Relaxed structures from a DFT study of N(CH3)3 adsorbed on Rh(111)

They can include metastable forms and reference structures, such as a clean host or a free molecule. Learned potentials proposed many of the starting structures, and made any amorphous part.

A slab (C3H9NRh64), relaxed in rev-vdW-DF2 with the first 32 atoms held:
77
Lattice="10.7803 0 0 -5.3901 9.336 0 0 0 22.5" pbc="T T F"
Rh 0 1.556 6
Rh 2.695 1.556 6
Rh 5.39 1.556 6
Rh 8.085 1.556 6
Rh -1.347 3.89 6
Rh 1.347 3.89 6
Rh 4.043 3.89 6
Rh 6.738 3.89 6
Rh -2.695 6.224 6
Rh 0 6.224 6
Rh 2.695 6.224 6
Rh 5.39 6.224 6
Rh -4.043 8.558 6
Rh -1.348 8.558 6
Rh 1.348 8.558 6
Rh 4.043 8.558 6
Rh 1.347 0.778 8.2
Rh 4.043 0.778 8.2
Rh 6.738 0.778 8.2
Rh 9.433 0.778 8.2
Rh 0 3.112 8.2
Rh 2.695 3.112 8.2
Rh 5.39 3.112 8.2
Rh 8.085 3.112 8.2
Rh -1.347 5.446 8.2
Rh 1.347 5.446 8.2
Rh 4.043 5.446 8.2
Rh 6.738 5.446 8.2
Rh -2.695 7.78 8.2
Rh 0 7.78 8.2
Rh 2.695 7.78 8.2
Rh 5.39 7.78 8.2
Rh 2.69 0.003 10.364
Rh 5.387 -0.001 10.364
Rh 8.08 0.001 10.36
Rh 10.773 0 10.364
Rh 1.344 2.341 10.363
Rh 4.034 2.341 10.364
Rh 6.731 2.337 10.364
Rh 9.427 2.337 10.365
Rh -0.003 4.672 10.36
Rh 2.69 4.686 10.389
Rh 5.382 4.673 10.36
Rh 8.079 4.672 10.365
Rh -1.348 7.005 10.364
Rh 1.353 6.999 10.388
Rh 4.025 6.997 10.389
Rh 6.728 7.006 10.364
Rh -0.008 1.56 12.535
Rh 2.687 1.557 12.533
Rh 5.381 1.56 12.532
Rh 8.078 1.565 12.529
Rh -1.359 3.892 12.529
Rh 1.333 3.883 12.519
Rh 4.043 3.88 12.522
Rh 6.734 3.892 12.53
Rh -2.704 6.23 12.532
Rh -0.026 6.23 12.522
Rh 5.399 6.229 12.522
Rh -4.048 8.565 12.533
Rh -1.36 8.565 12.533
Rh 1.33 8.578 12.522
Rh 4.042 8.574 12.519
Rh 2.688 6.228 12.703
N 2.682 6.232 14.929
H 1.448 4.513 15.099
H 3.871 4.481 15.097
H 4.788 6.021 15.1
H 0.571 6.076 15.092
H 3.603 8.137 15.095
H 1.812 8.161 15.096
C 3.873 5.522 15.455
C 1.471 5.555 15.453
C 2.701 7.619 15.453
H 3.853 5.532 16.562
H 1.487 5.569 16.56
H 2.701 7.598 16.56

A slab (C3H9NRh64), relaxed in rev-vdW-DF2 with the first 32 atoms held:
77
Lattice="10.7803 0 0 -5.3901 9.336 0 0 0 22.5" pbc="T T F"
Rh 0 1.556 6
Rh 2.695 1.556 6
Rh 5.39 1.556 6
Rh 8.085 1.556 6
Rh -1.347 3.89 6
Rh 1.347 3.89 6
Rh 4.043 3.89 6
Rh 6.738 3.89 6
Rh -2.695 6.224 6
Rh 0 6.224 6
Rh 2.695 6.224 6
Rh 5.39 6.224 6
Rh -4.043 8.558 6
Rh -1.348 8.558 6
Rh 1.348 8.558 6
Rh 4.043 8.558 6
Rh 1.347 0.778 8.2
Rh 4.043 0.778 8.2
Rh 6.738 0.778 8.2
Rh 9.433 0.778 8.2
Rh 0 3.112 8.2
Rh 2.695 3.112 8.2
Rh 5.39 3.112 8.2
Rh 8.085 3.112 8.2
Rh -1.347 5.446 8.2
Rh 1.347 5.446 8.2
Rh 4.043 5.446 8.2
Rh 6.738 5.446 8.2
Rh -2.695 7.78 8.2
Rh 0 7.78 8.2
Rh 2.695 7.78 8.2
Rh 5.39 7.78 8.2
Rh 2.689 0.003 10.365
Rh 5.385 0.003 10.365
Rh 8.082 0.006 10.364
Rh 10.772 0.007 10.364
Rh 1.339 2.339 10.36
Rh 4.037 2.338 10.365
Rh 6.735 2.338 10.36
Rh -1.353 2.352 10.389
Rh -2.689 4.665 10.388
Rh -0.018 4.664 10.389
Rh 2.685 4.672 10.364
Rh 5.389 4.671 10.364
Rh -1.353 7.002 10.36
Rh 1.34 7.002 10.363
Rh 4.037 7.005 10.364
Rh 6.735 7.001 10.364
Rh 0.001 1.546 12.522
Rh 8.071 1.549 12.519
Rh 2.691 1.558 12.53
Rh 5.379 1.558 12.529
Rh 1.357 3.895 12.522
Rh 4.034 3.896 12.532
Rh 6.712 3.896 12.522
Rh -2.713 6.244 12.522
Rh -0.001 6.24 12.519
Rh 2.69 6.231 12.533
Rh 5.377 6.231 12.533
Rh -4.052 8.563 12.532
Rh -1.355 8.567 12.529
Rh 1.34 8.562 12.535
Rh 4.034 8.559 12.533
Rh -1.354 3.894 12.702
N -1.36 3.898 14.929
H 8.233 2.146 15.096
H -0.123 2.181 15.1
H 0.75 3.746 15.097
H 7.314 3.684 15.096
H -2.284 5.802 15.093
H -0.492 5.827 15.099
C -0.149 3.223 15.456
C 8.229 3.187 15.454
C -1.381 5.285 15.454
H -0.167 3.235 16.562
H 8.247 3.197 16.561
H -1.386 5.264 16.561
